Relaxed structures: amorphous Al62Nb28Hf10 oxide

A learned potential made each cell by melting and quenching, and DFT then relaxed it at 0 K.

A cell of the glass, with its volume free (Al22Hf4Nb10O66), relaxed in r2SCAN+rVV10:
102
Lattice="10.7363 0 0 0 10.7363 0 0 0 10.7363" pbc="T T T"
O 0.588 6.584 0.114
Al 1.989 7.723 0.072
O 7.272 4.269 0.25
O 0.178 0.646 0.378
Al 4.678 7.068 0.36
O 7.634 1.115 0.492
O 9.082 9.531 0.645
O 3.059 6.432 0.704
O 8.295 7.042 0.747
Al 6.944 2.705 0.881
O 2.914 3.793 0.933
Al 3.397 10.166 0.91
Nb 1.317 4.859 1.042
O 1.836 9.277 0.985
Al 7.489 8.622 1.068
Al 6.995 5.913 1.17
O 5.284 2.303 1.264
O 5.951 7.561 1.596
O 2.986 1.135 1.665
Hf 10.692 9.902 1.81
O 10.043 4.89 1.885
O 10.568 7.854 1.97
O 4.709 10.125 2.124
O 0.868 3.067 2.169
Al 7.856 0.676 2.342
O 8.012 2.685 2.304
O 7.322 9.692 2.489
O 9.62 0.76 2.634
Al 4.763 1.152 2.555
Nb 9.718 3.309 2.799
O 7.005 5.413 2.856
O 1.641 5.876 2.997
O 6.398 1.133 3.406
Hf 1.945 1.937 3.432
Hf 5.563 8.799 3.462
Nb 0.329 7.284 3.604
O 1.235 0.075 3.714
O 4.596 7.021 3.873
O 9.939 9.239 3.893
O 3.943 1.794 3.969
O 4.244 4.639 4.024
Al 5.69 5.597 4.042
Al 3.071 6.047 4.09
O 7.419 7.698 4.114
O 1.851 8.219 4.176
O 9.091 4.264 4.319
Al 8.151 6.014 4.282
Al 10.204 0.349 4.423
O 10.498 2.215 4.435
O 3.997 9.601 4.558
O 9.769 6.587 4.678
O 2.228 3.308 4.838
Al 8.268 9.122 4.807
O 8.448 0.251 4.873
Al 4.097 3.201 5.09
O 6.369 9.76 5.196
Nb 6.803 1.246 5.321
O 5.905 3.055 5.425
O 6.841 5.47 5.384
Nb 1.863 9.609 5.576
O 2.339 5.907 5.678
Al 9.718 3.272 5.758
O 0.221 10.576 6.004
O 8.138 2.412 6.09
O 2.996 0.184 6.419
Al 7.215 4.055 6.407
Al 1.934 4.261 6.355
Nb 4.677 9.945 6.384
O 3.299 8.394 6.528
O 8.794 8.855 6.492
O 5.632 0.878 6.741
O 0.441 3.38 6.736
O 0.865 8.276 6.711
O 3.643 3.706 6.798
O 8.92 4.503 6.914
Nb 2.478 6.969 7.57
Nb 10.12 9.271 7.691
O 1.308 5.389 7.859
O 6.401 4.453 7.969
O 5.222 9.263 8.035
Al 4.604 4.402 8.081
O 3.991 6.045 8.163
Hf 10.336 4.375 8.399
O 0.941 10.398 8.46
O 9.196 10.729 8.772
O 9.894 2.507 8.907
O 2.083 7.891 9.083
O 9.86 8.06 9.056
Nb 0.387 1.147 9.379
Al 7.156 5.127 9.418
O 8.892 5.565 9.355
O 4.577 3.353 9.485
O 2.091 2.037 9.589
Al 5.169 9.71 9.688
Al 8.235 10.552 10.194
O 4.211 0.375 10.265
O 0.611 4.162 10.295
O 5.963 6.156 10.3
Al 9.643 6.881 10.343
O 6.808 9.468 10.309
O 4.107 8.662 10.65
Nb 3.615 2.337 10.66

A cell of the glass, with its volume free (Al22Hf3Nb10O64), relaxed in r2SCAN+rVV10:
99
Lattice="10.5167 0 0 0 10.5167 0 0 0 10.5167" pbc="T T T"
O 5.865 4.081 -0.001
Al 8.489 9.172 0.005
O 1.899 9.346 0.006
O 1.973 1.433 0.073
O 7.114 8.141 0.217
O 5.914 1.022 0.365
O 0.121 6.151 0.367
Al 1.114 7.789 0.521
O 9.84 8.324 0.721
Al 5.132 10.053 0.901
O 5.108 6.544 0.998
Nb 2.221 3.176 1.114
Al 1.933 0.114 1.33
O 2.695 5.166 1.268
O 8.32 10.388 1.315
O 3.985 2.709 1.443
Al 7.234 4.163 1.38
O 7.768 5.881 1.356
Al 9.342 6.66 1.638
O 7.623 2.387 1.777
O 3.66 10.397 1.887
Nb 6.406 7.295 2.085
O 1.545 7.476 2.206
O 5.73 9.116 2.346
O 1.657 1.602 2.416
O 0.574 9.933 2.41
O 1.107 3.932 2.527
Al 1.458 5.664 2.559
Nb 9.296 9.641 2.725
O 8.4 7.928 2.76
O 10.136 5.934 3.058
O 7.062 4.111 3.234
O 6.128 6.414 3.64
O 6.159 0.956 3.668
Nb 7.775 2.124 3.65
O 9.609 2.729 3.739
Nb 4.563 10.46 3.744
Nb 0.943 2.418 3.946
O 8.691 0.317 3.977
Al 1.683 7.854 3.958
O 2.157 6.116 4.165
O 3.64 1.398 4.253
O 2.812 9.123 4.326
O 2.307 3.512 4.754
Al 9.858 6.202 4.796
O 4.878 4.18 4.93
Nb 6.511 4.952 5.005
O 0.108 7.854 4.97
O 0.827 1.192 5.285
O 7.468 3.025 5.324
Al 3.905 2.737 5.441
O 8.271 6.056 5.566
O 4.809 9.716 5.556
O 0.383 5.168 5.813
Nb 2.232 5.134 6.025
O 5.908 6.562 6.149
Al 3.012 9.468 6.078
O 5.172 1.937 6.415
O 3.213 6.693 6.366
O 1.426 9.282 6.703
O 3.035 0.67 6.825
O 8.569 8.483 6.754
Al 10.378 8.535 6.76
Al 1.073 0.554 6.921
O 7.07 0.583 6.872
Al 6.801 2.408 6.875
O 3.261 3.589 6.903
Al 7.435 7.16 6.857
O 6.652 4.259 7.171
Al 4.661 7.324 7.152
O 9.984 10.404 7.331
Hf 5.122 0.105 7.419
Al 8.306 10.08 7.513
O 6.156 8.539 7.714
O 3.69 8.851 7.718
O 1.302 1.935 8.054
O 1.836 5.187 8.052
O 0.006 7.265 8.141
Al 3.068 2.362 8.157
O 9.375 4.656 8.27
O 7.347 2.459 8.605
O 7.38 6.452 8.612
O 4.786 6.618 8.805
O 4.419 1.414 8.899
Nb 7.582 4.515 8.851
Nb 0.347 5.621 8.987
O 7.943 10.169 9.229
Al 6.076 7.782 9.362
Al 3.133 8.602 9.431
Al 0.617 2.078 9.63
O 3.452 3.546 9.65
O 2.423 7.027 9.923
O 4.751 9.012 10.054
O 9.808 1.216 10.184
O 0.854 3.725 10.185
Hf 3.911 5.48 10.235
Hf 7.938 1.588 10.388
Al 4.846 2.453 10.389
O 8.344 3.735 10.469

A cell of the glass, with its volume free (Al22Hf4Nb10O66), relaxed in r2SCAN+rVV10:
102
Lattice="10.898 0 0 0 10.898 0 0 0 10.898" pbc="T T T"
Nb 0.561 8.484 0.117
O 0.157 2.018 0.162
O 5.659 2.358 0.427
Al 0.315 5.149 0.419
O 10.808 6.807 0.42
O 4.356 5.181 0.475
O 8.05 2.203 0.928
O 2.299 0.542 0.953
Hf 9.864 2.879 1.43
O 0.087 9.862 1.368
Al 3.722 10.382 1.539
Al 3.16 2.132 1.679
O 7.448 8.557 1.714
O 1.9 7.794 1.784
O 0.385 4.391 2.022
Nb 6.319 1.696 2.106
O 4.496 0.953 2.171
O 4.572 8.913 2.161
Al 4.569 5.092 2.28
O 6.263 5.384 2.31
O 7.118 0.092 2.491
Nb 0.855 0.296 2.487
O 3.894 3.476 2.634
O 10.281 1.453 2.733
O 1.998 1.886 3.039
Nb 3.156 8.126 3.036
O 2.547 10.05 2.959
O 9.007 4.399 3.07
O 6.75 2.875 3.435
Al 7.281 4.568 3.387
O 3.765 6.242 3.393
Nb 7.446 9.335 3.55
Nb 10.67 4.83 4.051
O 1.227 5.936 4.188
O 0.526 10.495 4.24
O 7.917 7.504 4.316
Hf 3.283 2.413 4.535
O 8.847 10.054 4.467
O 5.973 9.576 4.621
O 4.741 1.275 4.932
O 0.279 3.391 5.046
O 7.092 5.014 5.11
O 3.129 8.069 5.075
O 3.683 4.139 5.334
Hf 2.832 6.04 5.449
O 9.853 5.787 5.574
Al 5.19 10.69 5.719
Nb 10.488 10.056 5.766
O 10.357 8.242 5.866
Nb 7.92 6.666 5.968
O 2.092 1.727 6.163
Al 0.461 2.355 6.444
O 10.216 1.022 6.492
O 8.145 2.471 6.452
Al 7.062 3.828 6.457
O 3.691 10.255 6.542
O 6.574 7.696 6.653
Al 2.651 8.716 6.711
O 4.489 6.007 6.768
O 1.622 7.147 6.828
Al 10.736 6.834 6.91
O 1.29 9.948 6.881
O 6.333 0.383 6.971
O 5.507 3.214 7.043
Al 4.073 4.322 7.211
O 2.29 4.608 7.246
O 8.858 10.002 7.232
Al 2.512 0.456 7.366
O 7.802 5.068 7.438
Nb 8.305 0.959 7.53
Al 5.278 7.213 7.734
O 8.979 7.292 7.76
Al 5.48 1.642 7.909
O 0.374 2.919 8.147
O 3.95 8.314 8.137
O 10.641 5.631 8.263
O 3.868 1.276 8.442
Al 1.056 4.532 8.444
Al 8.89 8.877 8.599
O 6.93 1.739 8.915
O 1.582 0.655 9
O 9.366 1.151 9.038
O 4.32 4.388 9.016
O 6.148 6.584 9.122
Hf 8.716 5.502 9.217
Al 0.128 1.606 9.385
O 10.313 8.952 9.603
O 7.469 9.281 9.579
Al 3.841 8.787 9.852
O 7.118 4.316 9.999
Al 5.587 5.194 10.006
Al 3.004 0.93 10.079
O 1.621 4.793 10.134
O 2.146 8.486 10.099
Al 7.104 2.625 10.406
Al 3.253 4.22 10.393
O 9.772 4.37 10.616
O 8.251 6.821 10.596
O 4.042 10.402 10.567
O 5.054 7.973 10.801
O 3.073 2.578 10.856
Nb 6.916 8.083 10.886

A cell of the glass, with its volume free (Al22Hf3Nb10O64), relaxed in r2SCAN+rVV10:
99
Lattice="10.4232 0 0 0 10.4232 0 0 0 10.4232" pbc="T T T"
Al 2.773 1.77 0.189
O 0.189 4.853 0.298
O 9.218 10.28 0.347
O 6.785 4.263 0.415
Nb 2.201 5.139 0.372
O 7.429 8.716 0.591
O 5.501 10.372 0.616
Al 7.411 0.205 0.67
O 8.875 2.692 0.934
O 4.122 5.121 0.941
O 2.157 3.307 1.013
O 3.646 8.331 0.953
Al 5.508 8.432 0.962
Al 7.434 5.82 1.127
Nb 1.805 8.249 1.077
Nb 0.193 2.804 1.385
O 10.231 7.717 1.368
O 6.012 6.801 1.6
Al 9.012 9.011 1.694
O 2.968 0.904 1.754
O 1.854 6.367 1.896
Al 4.643 0.444 2.201
O 8.657 5.751 2.296
Al 10.353 6.077 2.315
O 7.88 0.155 2.379
O 5.587 1.89 2.52
Al 4.799 5.834 2.467
O 0.249 1.373 2.66
O 1.599 9.267 2.703
O 0.381 4.158 2.776
O 5.242 9.215 2.768
O 5.902 4.636 3.039
Al 1.893 0.622 3.251
O 9.478 9.092 3.463
O 4.119 6.946 3.674
O 8.076 2.469 3.825
Nb 6.332 3.004 3.763
O 2.788 4.793 3.938
O 3.669 0.284 4.045
Hf 9.062 0.632 3.954
O 0.544 6.738 3.967
Al 1.409 3.808 4.217
Al 0.63 8.639 4.3
O 2.077 2.17 4.438
Al 2.452 6.432 4.392
Nb 4.218 8.809 4.361
O 0.785 0.01 4.725
O 2.456 8.298 4.836
O 5.358 2.103 5.142
Al 3.622 1.787 5.309
O 0.166 4.181 5.463
O 8.229 7.137 5.536
O 9.786 1.737 5.638
O 6.18 4.64 5.688
O 7.995 10.239 5.837
Hf 10.177 6.188 5.923
O 5.217 8.724 5.913
O 10.371 8.304 5.998
O 1.839 6.168 6.067
Al 7.209 5.923 6.284
Al 8.679 8.649 6.363
O 2.895 0.696 6.516
Nb 1.074 0.999 6.456
O 3.638 3.247 6.491
O 8.625 4.945 6.628
O 7.574 2.478 6.796
Nb 9.424 3.186 6.89
Nb 5.381 3.411 6.967
O 4.261 6.339 7.293
O 0.794 2.603 7.446
Nb 7.42 0.619 7.59
O 6.76 6.987 7.624
O 5.579 1.626 7.767
Nb 5.055 7.923 7.775
O 0.157 6.035 7.99
Hf 2.314 6.374 7.968
O 0.834 10.279 7.951
O 3.105 8.377 8.082
O 8.388 8.951 8.102
O 9.107 1.139 8.318
O 6.031 9.878 8.377
O 5.547 4.295 8.577
Al 2.34 9.761 8.764
O 8.93 3.812 8.856
O 2.748 4.721 9.049
Al 9.609 5.416 9.339
Al 7.477 7.891 9.28
O 3.377 0.552 9.365
Al 5.156 0.939 9.444
Al 10.319 0.333 9.523
O 5.592 7.779 9.619
O 7.033 1.481 9.816
O 8.247 6.397 9.937
O 1.819 6.894 9.898
Al 7.826 3.07 10.028
O 1.253 9.49 10.154
O 0.903 1.665 10.261
O 4.453 2.459 10.298
Al 5.101 4.076 10.276

A cell of the glass, with its volume free (Al22Hf4Nb10O66), relaxed in r2SCAN+rVV10:
102
Lattice="10.7387 0 0 0 10.7387 0 0 0 10.7387" pbc="T T T"
O 5.209 0.409 0.052
O 10.475 1.871 0.053
Al 7.233 7.887 0.132
Al 6.262 1.957 0.176
O 5.451 8.297 0.171
Al 8.447 10.322 0.197
O 2.16 0.353 0.254
O 10.603 7.627 0.305
Al 7.269 5.237 0.637
O 4.712 2.588 0.864
Hf 10.433 5.625 0.878
O 3.592 6.346 0.927
Hf 3.632 4.239 0.974
O 9.965 10.153 1.024
Al 5.518 9.81 1.092
O 7.26 9.497 1.192
Al 0.629 0.564 1.323
O 9.449 3.856 1.443
O 8.041 6.778 1.435
O 1.559 4.874 1.452
O 6.085 4.967 1.916
Al 10.624 8.614 1.9
O 6.836 1.694 2.018
O 1.205 9.768 2.311
O 0.743 1.892 2.445
O 0.366 6.808 2.495
O 4.567 10.011 2.549
O 2.927 7.943 2.7
Nb 2.303 6.262 2.795
Al 10.236 2.969 2.86
O 3.707 4.794 2.987
Al 2.838 9.702 2.993
Al 7.874 7.413 3.077
O 6.233 8.065 3.17
O 9.324 8.466 3.271
O 9.005 2 3.744
Nb 7.072 1.799 3.777
Hf 5.66 4.682 3.803
O 5.174 2.604 4.044
O 2.787 0.425 4.089
O 10.25 4.2 4.213
Nb 5.469 9.234 4.33
O 7.359 3.676 4.375
O 7.563 6.251 4.372
O 6.587 0.035 4.552
O 1.913 6.074 4.582
Al 3.775 1.756 4.717
O 3.652 9.002 4.821
Al 9.969 8.559 4.941
O 2.545 2.98 5.041
Al 0.383 5.474 5.06
O 0.82 9.215 5.206
Al 8.977 3.196 5.327
O 4.948 5.792 5.365
O 10.034 6.827 5.445
Al 8.479 6.112 5.842
Nb 2.306 10.111 5.845
O 6.037 8.356 5.902
O 8.713 9.331 5.864
O 7.844 1.779 5.997
O 4.238 0.934 6.219
O 10.37 2.542 6.286
O 1.584 0.927 6.503
Nb 1.666 2.867 6.635
O 8.684 4.534 6.576
Nb 7.843 0.039 6.711
O 0.895 4.837 6.675
Nb 5.734 6.674 6.788
O 7.628 6.647 7.317
O 2.727 9.324 7.503
O 3.075 3.594 7.692
O 5.946 4.757 7.715
O 6.294 10.578 7.705
Al 4.884 0.9 7.867
Al 9.937 1.978 7.903
O 9.148 0.427 7.952
O 4.694 7.282 8.135
O 10.495 7.047 8.348
Nb 1.009 5.715 8.388
O 0.845 2.286 8.453
Al 4.638 3.836 8.486
Hf 7.847 4.805 8.541
O 8.993 3.127 8.845
O 3.458 0.651 8.909
O 5.385 2.299 8.877
O 2.532 6.392 8.939
O 0.441 9.641 9.162
Nb 2.269 9.867 9.322
Al 10.089 8.327 9.517
O 8.421 8.815 9.827
O 0.529 4.624 9.871
O 4.403 4.856 9.897
Al 0.968 2.857 10.073
O 6.499 6.334 10.094
Nb 4.364 6.894 10.081
O 8.843 5.506 10.178
O 3.091 8.501 10.163
O 7.896 1.184 10.529
Al 3.65 1.395 10.607
Al 8.871 2.704 10.649
O 2.59 2.881 10.57
O 7.206 3.596 10.585

A cell of the glass, with its volume free (Al22Hf3Nb10O64), relaxed in r2SCAN+rVV10:
99
Lattice="10.5519 0 0 0 10.5519 0 0 0 10.5519" pbc="T T T"
Nb 5.399 0.904 0.028
Al 1.902 0.832 0.138
O 1.877 2.61 0.125
Al 7.081 6.145 0.113
O 3.618 0.822 0.252
O 5.244 3.065 0.32
O 8.882 6.372 0.385
Nb 0.144 6.199 0.501
Al 3.626 6.505 0.515
O 8.335 9.734 0.493
O 0.971 8.107 0.585
O 2.23 5.412 0.689
O 6.754 7.814 0.925
Al 8.426 0.887 1.088
O 0.869 0.387 1.438
O 6.728 1.243 1.378
Al 2.342 3.809 1.415
O 6.141 5.379 1.472
O 5.056 9.988 1.731
Al 0.815 9.25 1.912
Al 5.637 3.654 1.996
O 4.184 7.137 2.049
Al 8.057 8.585 1.965
O 0.933 3.491 2.406
O 3.797 3.791 2.409
O 0.131 6.296 2.394
O 9.22 1.208 2.642
Al 5.991 6.847 2.576
O 9.775 8.843 2.581
O 2.218 9.048 2.94
O 7.88 7.061 3.014
O 7.072 3.776 3.126
O 7.54 9.915 3.12
Nb 5.692 0.081 3.25
Nb 0.328 1.996 3.297
O 5.202 1.951 3.293
Al 3.791 8.326 3.369
O 2.318 1.588 3.645
O 5.61 8.294 3.74
Al 3.687 2.693 3.836
Nb 9.775 7.01 3.918
Al 9.182 10.223 3.895
O 0.402 0.131 4.101
Al 2.23 10.412 4.148
O 5.73 5.925 4.228
O 4.072 10.155 4.172
Nb 7.299 4.852 4.593
O 9.148 5.459 4.79
O 0.747 7.384 4.836
O 10.247 2.742 4.863
O 9.091 8.659 4.92
O 3.59 7.525 5.011
O 3.541 3.534 5.297
O 8.689 0.492 5.51
Nb 5.557 7.548 5.677
O 2.117 9.576 5.696
O 6.91 3.715 5.904
Al 2.076 7.701 5.975
O 6.683 9.12 5.984
O 5.946 1.16 6.241
O 7.061 6.467 6.291
Hf 9.976 1.761 6.606
O 1.441 1.518 6.66
O 1.674 5.976 6.691
Nb 8.732 9.412 6.663
Hf 3.353 4.604 6.871
O 4.53 6.18 7.049
Al 6.344 2.569 7.171
O 9.428 7.622 7.283
O 4.877 8.426 7.419
Nb 1.986 10.448 7.404
O 10.207 10.383 7.385
Al 0.172 6.322 7.595
Hf 5.703 10.312 7.573
O 8.203 2.519 7.688
Al 8.067 6.501 7.725
O 1.772 8.387 7.652
O 3.715 0.272 7.773
O 5.114 3.694 7.856
O 9.287 5.224 7.93
O 0.008 2.784 8.337
O 7.681 9.634 8.268
O 2.543 4.181 8.568
Al 4.502 7.131 8.559
O 6.054 1.491 8.846
O 7.138 7.177 9.091
Nb 8.863 3.491 9.202
O 0.648 6.777 9.221
Al 1.221 3.529 9.358
Al 1.644 8.314 9.445
O 1.567 10.188 9.403
Al 5.427 4.14 9.505
O 7.226 4.548 9.62
O 5.659 9.718 9.73
O 4.864 5.834 9.834
O 3.297 7.69 9.762
Al 7.206 8.862 9.898
O 10.458 4.396 10.224
O 8.815 2.158 10.469
